Relaxed structures from a DFT study of the Si vacancy on Si-terminated fluorite NiSi2(111)

They can include metastable forms and reference structures, such as a clean host or a free molecule. Learned potentials proposed many of the starting structures, and made any amorphous part.

A slab (Ni27Si53), relaxed in r2SCAN with the first 27 atoms held:
80
Lattice="11.4256 0 0 5.7128 9.8949 0 0 0 23" pbc="T T F"
Si 0 0 6.5
Si 3.808 0 6.5
Si 7.617 0 6.5
Si 1.904 3.298 6.5
Si 5.713 3.298 6.5
Si 9.521 3.298 6.5
Si 3.808 6.597 6.5
Si 7.617 6.597 6.5
Si 11.426 6.597 6.5
Ni 3.809 2.199 7.277
Ni 7.617 2.199 7.277
Ni 11.426 2.199 7.277
Ni 5.713 5.497 7.277
Ni 9.521 5.497 7.277
Ni 13.33 5.497 7.277
Ni 7.617 8.796 7.277
Ni 11.426 8.796 7.277
Ni 15.234 8.796 7.277
Si 1.904 1.099 8.055
Si 5.713 1.099 8.055
Si 9.521 1.099 8.055
Si 3.808 4.398 8.055
Si 7.617 4.398 8.055
Si 11.426 4.398 8.055
Si 5.713 7.696 8.055
Si 9.521 7.696 8.055
Si 13.33 7.696 8.055
Si 3.809 2.199 9.592
Si 7.613 2.198 9.583
Si 11.43 2.198 9.583
Si 5.71 5.494 9.583
Si 9.521 5.497 9.571
Si 13.333 5.494 9.583
Si 7.618 8.8 9.583
Si 11.425 8.799 9.583
Si 15.234 8.796 9.595
Ni 1.899 1.097 10.371
Ni 5.718 1.097 10.371
Ni 9.521 1.103 10.386
Ni 3.809 4.403 10.371
Ni 7.619 4.399 10.373
Ni 11.423 4.399 10.373
Ni 5.715 7.694 10.386
Ni 9.521 7.693 10.373
Ni 13.327 7.694 10.386
Si 0.013 0.008 11.187
Si 3.808 0.016 11.17
Si 7.604 0.008 11.187
Si 1.918 3.29 11.17
Si 5.699 3.29 11.169
Si 9.521 3.303 11.167
Si 3.809 6.581 11.187
Si 7.621 6.595 11.167
Si 11.422 6.595 11.167
Si 9.521 1.099 12.748
Si 7.627 4.404 12.731
Si 11.416 4.404 12.731
Si 5.712 7.697 12.748
Si 9.522 7.685 12.731
Si 13.331 7.697 12.748
Si 1.933 1.116 12.792
Si 5.685 1.116 12.792
Si 3.808 4.365 12.792
Ni 5.763 3.328 13.402
Ni 13.279 3.328 13.402
Ni 9.522 9.837 13.402
Ni 9.521 3.296 13.455
Ni 7.615 6.598 13.455
Ni 11.428 6.598 13.455
Ni 15.235 6.617 13.455
Ni 13.348 9.885 13.455
Ni 17.121 9.885 13.455
Si 9.521 5.497 14.129
Si 15.234 8.796 14.144
Si 7.587 2.198 14.159
Si 11.455 2.198 14.159
Si 5.697 5.472 14.16
Si 13.346 5.472 14.16
Si 7.631 8.822 14.159
Si 11.412 8.822 14.16

A slab (Ni27Si53), relaxed in r2SCAN with the first 27 atoms held:
80
Lattice="11.4256 0 0 5.7128 9.8949 0 0 0 23" pbc="T T F"
Si 0 0 6.5
Si 3.808 0 6.5
Si 7.617 0 6.5
Si 1.904 3.298 6.5
Si 5.713 3.298 6.5
Si 9.521 3.298 6.5
Si 3.808 6.597 6.5
Si 7.617 6.597 6.5
Si 11.426 6.597 6.5
Ni 3.809 2.199 7.277
Ni 7.617 2.199 7.277
Ni 11.426 2.199 7.277
Ni 5.713 5.497 7.277
Ni 9.521 5.497 7.277
Ni 13.33 5.497 7.277
Ni 7.617 8.796 7.277
Ni 11.426 8.796 7.277
Ni 15.234 8.796 7.277
Si 1.904 1.099 8.055
Si 5.713 1.099 8.055
Si 9.521 1.099 8.055
Si 3.808 4.398 8.055
Si 7.617 4.398 8.055
Si 11.426 4.398 8.055
Si 5.713 7.696 8.055
Si 9.521 7.696 8.055
Si 13.33 7.696 8.055
Si 3.797 2.192 9.597
Si 7.617 2.193 9.579
Si 11.438 2.192 9.597
Si 5.708 5.5 9.579
Si 9.527 5.5 9.579
Si 13.33 5.475 9.596
Si 7.617 8.81 9.597
Si 11.406 8.806 9.596
Si 15.253 8.807 9.596
Ni 1.904 1.1 10.3
Ni 5.715 1.099 10.38
Ni 9.52 1.099 10.38
Ni 3.809 4.399 10.38
Ni 7.617 4.398 10.372
Ni 11.425 4.4 10.38
Ni 5.712 7.695 10.38
Ni 9.522 7.695 10.38
Ni 13.33 7.696 10.375
Si 0.077 0.044 11.24
Si 3.732 0.044 11.24
Si 7.617 -0.001 11.157
Si 1.904 3.21 11.239
Si 5.709 3.296 11.157
Si 9.525 3.296 11.157
Si 3.808 6.597 11.157
Si 7.617 6.601 11.157
Si 11.426 6.597 11.157
Si 5.713 1.096 12.736
Si 9.521 1.096 12.736
Si 3.805 4.4 12.736
Si 7.617 4.398 12.734
Si 11.429 4.4 12.736
Si 5.709 7.698 12.736
Si 9.525 7.698 12.736
Si 13.33 7.696 12.734
Ni 5.7 3.291 13.442
Ni 9.534 3.291 13.442
Ni 7.617 6.612 13.442
Ni 11.433 6.601 13.447
Ni 15.227 6.601 13.447
Ni 13.33 9.887 13.447
Ni 13.33 3.38 13.494
Ni 9.591 9.855 13.494
Ni 17.068 9.855 13.494
Si 3.708 2.141 13.983
Si 11.526 2.141 13.983
Si 7.617 8.912 13.984
Si 7.617 2.199 14.14
Si 5.713 5.497 14.14
Si 9.521 5.497 14.14
Si 13.33 5.52 14.163
Si 11.445 8.784 14.163
Si 15.215 8.784 14.163

A slab (Ni27Si53), relaxed in r2SCAN with the first 27 atoms held:
80
Lattice="11.4256 0 0 5.7128 9.8949 0 0 0 23" pbc="T T F"
Si 0 0 6.5
Si 3.808 0 6.5
Si 7.617 0 6.5
Si 1.904 3.298 6.5
Si 5.713 3.298 6.5
Si 9.521 3.298 6.5
Si 3.808 6.597 6.5
Si 7.617 6.597 6.5
Si 11.426 6.597 6.5
Ni 3.809 2.199 7.277
Ni 7.617 2.199 7.277
Ni 11.426 2.199 7.277
Ni 5.713 5.497 7.277
Ni 9.521 5.497 7.277
Ni 13.33 5.497 7.277
Ni 7.617 8.796 7.277
Ni 11.426 8.796 7.277
Ni 15.234 8.796 7.277
Si 1.904 1.099 8.055
Si 5.713 1.099 8.055
Si 9.521 1.099 8.055
Si 3.808 4.398 8.055
Si 7.617 4.398 8.055
Si 11.426 4.398 8.055
Si 5.713 7.696 8.055
Si 9.521 7.696 8.055
Si 13.33 7.696 8.055
Si 3.805 2.188 9.581
Si 7.615 2.2 9.582
Si 11.419 2.193 9.59
Si 5.72 5.506 9.581
Si 9.513 5.492 9.585
Si 13.318 5.504 9.577
Si 7.621 8.793 9.592
Si 11.426 8.806 9.585
Si 15.236 8.805 9.59
Ni 3.803 4.401 10.323
Ni 1.896 1.095 10.376
Ni 5.715 1.11 10.379
Ni 9.515 1.104 10.394
Ni 7.609 4.391 10.379
Ni 11.42 4.396 10.381
Ni 5.713 7.706 10.376
Ni 9.534 7.689 10.377
Ni 13.329 7.702 10.382
Si 3.81 0.013 11.17
Si 7.6 0.011 11.191
Si 1.902 3.283 11.18
Si 5.713 3.299 11.203
Si 9.504 3.308 11.191
Si 3.821 6.606 11.179
Si 7.607 6.59 11.17
Si 11.436 6.591 11.192
Si 5.721 9.89 11.201
Si 3.793 4.407 12.562
Si 11.416 4.384 12.744
Si 9.552 7.678 12.736
Si 13.338 7.712 12.745
Si 1.939 1.114 12.797
Si 5.68 1.131 12.798
Si 9.519 1.101 12.76
Si 7.575 4.411 12.797
Si 5.718 7.66 12.797
Ni 11.411 0.009 13.449
Ni 13.328 3.343 13.443
Ni 7.672 6.62 13.404
Ni 15.195 6.576 13.443
Ni 9.529 9.836 13.403
Ni 7.629 0.004 13.46
Ni 5.648 3.337 13.466
Ni 9.524 3.287 13.46
Ni 11.453 6.581 13.494
Si 7.56 2.233 14.184
Si 11.457 2.195 14.159
Si 9.504 5.502 14.161
Si 13.333 5.496 14.209
Si 7.626 8.791 14.157
Si 11.414 8.809 14.16
Si 15.253 8.771 14.159
Si 3.926 4.325 14.878
